Relaxed crystal structures

Ba3GeS5 (Pnma), relaxed in r2SCAN+rVV10:
{"group": "Pnma", "cell": {"a": 12.002, "b": 9.569, "c": 8.596}, "sites": [["Ba", "4c", 0.0204, 0.25, 0.1131], ["Ba", "8d", 0.182, 0.018, 0.5763], ["Ge", "4c", 0.4008, 0.25, 0.8052], ["S", "4c", 0.2188, 0.25, 0.8492], ["S", "4c", 0.2657, 0.25, 0.3187], ["S", "4c", 0.4989, 0.25, 0.0199], ["S", "8d", 0.0557, 0.5593, 0.18]]}

Ba3TiS5 (Pnma), relaxed in r2SCAN+rVV10:
{"group": "Pnma", "cell": {"a": 12.06, "b": 9.638, "c": 8.664}, "sites": [["Ba", "4c", 0.0205, 0.25, 0.1067], ["Ba", "8d", 0.1812, 0.0204, 0.5843], ["Ti", "4c", 0.4033, 0.25, 0.808], ["S", "4c", 0.2201, 0.25, 0.8587], ["S", "4c", 0.2673, 0.25, 0.3232], ["S", "4c", 0.4955, 0.25, 0.0289], ["S", "8d", 0.0552, 0.5549, 0.1838]]}

Na4TiS4 (Pnma), relaxed in r2SCAN+rVV10:
{"group": "Pnma", "cell": {"a": 14.312, "b": 8.243, "c": 6.863}, "sites": [["Na", "8d", 0.2236, 0.0395, 0.9583], ["Na", "4c", 0.48, 0.25, 0.5048], ["Na", "4c", 0.4553, 0.25, 0.9872], ["Ti", "4c", 0.1545, 0.25, 0.3513], ["S", "4c", 0.1528, 0.25, 0.6759], ["S", "4c", 0.3052, 0.25, 0.2448], ["S", "8d", 0.082, 0.0245, 0.2426]]}

Na4TiSe4 (Pnma), relaxed in r2SCAN+rVV10:
{"group": "Pnma", "cell": {"a": 14.814, "b": 8.604, "c": 7.133}, "sites": [["Na", "8d", 0.2284, 0.0383, 0.9681], ["Na", "4c", 0.4836, 0.25, 0.5059], ["Na", "4c", 0.4591, 0.25, 0.9894], ["Ti", "4c", 0.1563, 0.25, 0.3538], ["Se", "4c", 0.1541, 0.25, 0.6836], ["Se", "4c", 0.3103, 0.25, 0.2519], ["Se", "8d", 0.0817, 0.022, 0.2456]]}

K4TiSe4 (Pnma), relaxed in r2SCAN+rVV10:
{"group": "Pnma", "cell": {"a": 14.828, "b": 9.551, "c": 8.2}, "sites": [["K", "8d", 0.2088, 0.0408, 0.8742], ["K", "4c", 0.4303, 0.25, 0.4793], ["K", "4c", 0.4766, 0.25, 0.9487], ["Ti", "4c", 0.1561, 0.25, 0.2836], ["Se", "4c", 0.1989, 0.25, 0.5643], ["Se", "4c", 0.296, 0.25, 0.1425], ["Se", "8d", 0.0725, 0.0427, 0.2198]]}

Na4ZrTe4 (Pnma), relaxed in r2SCAN+rVV10:
{"group": "Pnma", "cell": {"a": 16.172, "b": 9.417, "c": 7.7}, "sites": [["Na", "8d", 0.2327, 0.0365, 0.9805], ["Na", "4c", 0.4906, 0.25, 0.5043], ["Na", "4c", 0.4637, 0.25, 0.9868], ["Zr", "4c", 0.1581, 0.25, 0.3551], ["Te", "4c", 0.1544, 0.25, 0.7062], ["Te", "4c", 0.3204, 0.25, 0.2567], ["Te", "8d", 0.08, 0.011, 0.243]]}

K4HfTe4 (Pnma), relaxed in r2SCAN+rVV10:
{"group": "Pnma", "cell": {"a": 17.196, "b": 10.15, "c": 8.461}, "sites": [["K", "8d", 0.2309, 0.0398, 0.9674], ["K", "4c", 0.4834, 0.25, 0.5168], ["K", "4c", 0.4586, 0.25, 0.9934], ["Hf", "4c", 0.156, 0.25, 0.3553], ["Te", "4c", 0.1544, 0.25, 0.6742], ["Te", "4c", 0.3076, 0.25, 0.2586], ["Te", "8d", 0.0817, 0.0304, 0.2499]]}

K3NaHfTe4 (Pnma), relaxed in r2SCAN+rVV10:
{"group": "Pnma", "cell": {"a": 16.342, "b": 10.067, "c": 8.403}, "sites": [["K", "8d", 0.2279, 0.0368, 0.9706], ["K", "4c", 0.4824, 0.25, 0.5211], ["Na", "4c", 0.4613, 0.25, 0.9951], ["Hf", "4c", 0.1543, 0.25, 0.3565], ["Te", "4c", 0.1535, 0.25, 0.6764], ["Te", "4c", 0.3126, 0.25, 0.2489], ["Te", "8d", 0.0733, 0.0275, 0.2646]]}

K4ZrTe3Se (Pnma), relaxed in r2SCAN+rVV10:
{"group": "Pnma", "cell": {"a": 17.263, "b": 10.191, "c": 8.157}, "sites": [["K", "8d", 0.2263, 0.0533, 0.9413], ["K", "4c", 0.4853, 0.25, 0.5201], ["K", "4c", 0.4611, 0.25, 0.9927], ["Zr", "4c", 0.1574, 0.25, 0.3674], ["Se", "4c", 0.1477, 0.25, 0.6711], ["Te", "4c", 0.3094, 0.25, 0.2612], ["Te", "8d", 0.0843, 0.0294, 0.2489]]}

K4ZrTe3Se (Pnma), relaxed in r2SCAN:
{"group": "Pnma", "cell": {"a": 15.93, "b": 10.415, "c": 8.781}, "sites": [["K", "8d", 0.2189, 0.0412, 0.9001], ["K", "4c", 0.4296, 0.25, 0.4707], ["K", "4c", 0.4716, 0.25, 0.9604], ["Zr", "4c", 0.1598, 0.25, 0.2891], ["Te", "4c", 0.1994, 0.25, 0.5928], ["Se", "4c", 0.2982, 0.25, 0.1553], ["Te", "8d", 0.0699, 0.0318, 0.2216]]}

Rb4ZrTe3Se (Pnma), relaxed in r2SCAN:
{"group": "Pnma", "cell": {"a": 16.36, "b": 10.742, "c": 9.117}, "sites": [["Rb", "8d", 0.2134, 0.0409, 0.8887], ["Rb", "4c", 0.4278, 0.25, 0.4756], ["Rb", "4c", 0.4697, 0.25, 0.9617], ["Zr", "4c", 0.1585, 0.25, 0.2856], ["Te", "4c", 0.1997, 0.25, 0.5779], ["Se", "4c", 0.2919, 0.25, 0.1527], ["Te", "8d", 0.0703, 0.0378, 0.2219]]}

Cs4ZrTe3Se (Pnma), relaxed in r2SCAN:
{"group": "Pnma", "cell": {"a": 16.922, "b": 11.131, "c": 9.523}, "sites": [["Cs", "8d", 0.2087, 0.042, 0.8805], ["Cs", "4c", 0.4271, 0.25, 0.482], ["Cs", "4c", 0.4664, 0.25, 0.9626], ["Zr", "4c", 0.1573, 0.25, 0.2843], ["Te", "4c", 0.1982, 0.25, 0.5642], ["Se", "4c", 0.2855, 0.25, 0.1544], ["Te", "8d", 0.0717, 0.0449, 0.2227]]}

Cs4ZrTe3Se (Pnma), relaxed in r2SCAN+rVV10:
{"group": "Pnma", "cell": {"a": 16.428, "b": 11.032, "c": 9.413}, "sites": [["Cs", "8d", 0.2029, 0.0389, 0.881], ["Cs", "4c", 0.4279, 0.25, 0.4911], ["Cs", "4c", 0.4629, 0.25, 0.9566], ["Zr", "4c", 0.1535, 0.25, 0.2881], ["Te", "4c", 0.1982, 0.25, 0.5697], ["Se", "4c", 0.2841, 0.25, 0.1542], ["Te", "8d", 0.0655, 0.0433, 0.2269]]}

Cs4ZrTe3Se (P21/m), relaxed in r2SCAN+rVV10:
{"group": "P2_1/m", "cell": {"a": 9.048, "b": 11.523, "c": 8.13, "beta": 108.39}, "sites": [["Zr", "2e", 0.2703, 0.25, 0.275], ["Se", "2e", 0.5143, 0.25, 0.5287], ["Te", "2e", 0.0051, 0.25, 0.3753], ["Te", "4f", 0.2726, 0.4478, 0.0869], ["Cs", "2e", 0.5802, 0.25, 0.9912], ["Cs", "2e", 0.9307, 0.25, 0.8178], ["Cs", "4f", 0.2938, 0.5075, 0.6127]]}

Cs4ZrTe3Se (R3c), relaxed in r2SCAN+rVV10:
{"group": "R3c", "cell": {"a": 23.058, "c": 21.465}, "sites": [["Zr", "6a", 0, 0, 0], ["Se", "6a", 0, 0, 0.1158], ["Cs", "6a", 0, 0, 0.8061], ["Te", "18b", 0.1297, 0.0764, 0.959], ["Cs", "18b", 0.8077, 0.8873, 0.055], ["Zr", "18b", 0.7524, 0.7426, 0.2263], ["Te", "18b", 0.8141, 0.8797, 0.2422], ["Te", "18b", 0.6182, 0.6742, 0.2564], ["Te", "18b", 0.8208, 0.6926, 0.2928], ["Se", "18b", 0.7555, 0.723, 0.1133], ["Cs", "18b", 0.9379, 0.8302, 0.1581], ["Cs", "18b", 0.6757, 0.5467, 0.1859], ["Cs", "18b", 0.7334, 0.756, 0.4086], ["Cs", "18b", 0.6459, 0.8326, 0.1598]]}
